Relaxed crystal structures

Sr3Y2Mo3O6N6 (Ia-3), relaxed in r2SCAN:
{"group": "Ia-3", "cell": {"a": 13.466}, "sites": [["Sr", "24d", 0.1217, 0, 0.25], ["Y", "8a", 0, 0, 0], ["Y", "8b", 0.25, 0.25, 0.25], ["Mo", "24d", 0.3753, 0, 0.25], ["N", "48e", 0.9569, 0.053, 0.1609], ["O", "48e", 0.8018, 0.2154, 0.0942]]}

Ca2YMoO5N (Cmc21), relaxed in r2SCAN:
{"group": "Cmc2_1", "cell": {"a": 9.066, "b": 11.481, "c": 5.538}, "sites": [["Ca", "8b", 0.3019, 0.0972, 0.75], ["Y", "4a", 0, 0.0894, 0.2767], ["Mo", "4a", 0, 0.3003, 0.7107], ["O", "8b", 0.1533, 0.0133, 0.0126], ["O", "8b", 0.1549, 0.2384, 0.5453], ["O", "4a", 0, 0.2831, 1.043], ["N", "4a", 0, 0.4462, 0.6338]]}

Sr3Y2Mo3O6N6 (I4132), no spin, relaxed in r2SCAN:
{"group": "I4_132", "cell": {"a": 13.475}, "sites": [["Sr", "12c", 0.125, 0, 0.25], ["Sr", "12d", 0.625, 0, 0.25], ["Y", "16e", 0.0006, 0.0006, 0.0006], ["Mo", "24f", 0.3742, 0, 0.25], ["N", "48i", 0.9574, 0.0495, 0.1596], ["O", "48i", 0.0349, 0.9451, 0.843]]}

Sr3Al2Mo3O6N6 (Ia-3), relaxed in r2SCAN:
{"group": "Ia-3", "cell": {"a": 12.839}, "sites": [["Sr", "24d", 0.1235, 0, 0.25], ["Al", "8a", 0, 0, 0], ["Al", "8b", 0.25, 0.25, 0.25], ["Mo", "24d", 0.3752, 0, 0.25], ["N", "48e", 0.9602, 0.0412, 0.1492], ["O", "48e", 0.7921, 0.2168, 0.1083]]}

Ca2LaMoO5N (Cmc21), relaxed in r2SCAN:
{"group": "Cmc2_1", "cell": {"a": 9.048, "b": 11.871, "c": 5.7}, "sites": [["Ca", "8b", 0.303, 0.0958, 0.75], ["La", "4a", 0, 0.0985, 0.2677], ["Mo", "4a", 0, 0.3095, 0.7148], ["O", "8b", 0.1594, 0.0072, 0.0061], ["O", "8b", 0.1582, 0.2461, 0.5677], ["O", "4a", 0, 0.2982, 0.0388], ["N", "4a", 0, 0.4487, 0.6256]]}

Ca2LaMoO5N (P21), relaxed in r2SCAN:
{"group": "P2_1", "cell": {"a": 5.671, "b": 5.854, "c": 8.133, "beta": 89.62}, "sites": [["La", "2a", 0.7186, 0.055, -0.0036], ["Ca", "2a", 0.729, 0.9588, 0.5075], ["Ca", "2a", 0.7563, 0.5084, 0.7283], ["Mo", "2a", 0.7722, 0.5036, 0.2419], ["N", "2a", 0.8397, 0.4864, 0.0248], ["O", "2a", 0.6431, 0.5777, 0.4719], ["O", "2a", 0.4373, 0.2879, 0.8123], ["O", "2a", 0.1045, 0.7168, 0.6918], ["O", "2a", 0.4611, 0.3272, 0.2053], ["O", "2a", 0.045, 0.6695, 0.2981]]}

Sr2LaMoO5N (Cmc21), relaxed in r2SCAN:
{"group": "Cmc2_1", "cell": {"a": 9.57, "b": 12.21, "c": 5.837}, "sites": [["Sr", "8b", 0.3029, 0.0996, 0.75], ["La", "4a", 0, 0.0921, 0.2703], ["Mo", "4a", 0, 0.3046, 0.7071], ["O", "8b", 0.1502, 0.0086, 0.0093], ["O", "8b", 0.1494, 0.2444, 0.5601], ["O", "4a", 0, 0.2888, 0.0215], ["N", "4a", 0, 0.4417, 0.6283]]}

Sr2InMoO5N (Cmc21), relaxed in r2SCAN:
{"group": "Cmc2_1", "cell": {"a": 9.698, "b": 11.915, "c": 5.752}, "sites": [["Sr", "8b", 0.3078, 0.1061, 0.75], ["In", "4a", 0, 0.0499, 0.2915], ["Mo", "4a", 0, 0.3005, 0.6962], ["O", "8b", 0.145, 0.0177, 0.0283], ["O", "8b", 0.1488, 0.2381, 0.5533], ["O", "4a", 0, 0.2943, 0.0132], ["N", "4a", 0, 0.4399, 0.6036]]}

Sr2GaMoO5N (Cc), relaxed in r2SCAN:
{"group": "Cc", "cell": {"a": 9.687, "b": 12.403, "c": 5.569, "beta": 90.95}, "sites": [["Sr", "4a", 0.303, 0.1078, 0.72], ["Sr", "4a", 0.6923, 0.1105, 0.7287], ["Ga", "4a", -0.0025, 0.0143, 0.2271], ["Mo", "4a", -0.0034, 0.3079, 0.6783], ["O", "4a", 0.128, 0.0181, -0.0209], ["O", "4a", 0.8657, 0.9928, -0.0272], ["O", "4a", 0.1468, 0.2446, 0.5479], ["O", "4a", 0.8386, 0.2532, 0.5519], ["O", "4a", -0.0033, 0.3053, 0.0051], ["N", "4a", 0.0011, 0.4407, 0.5729]]}
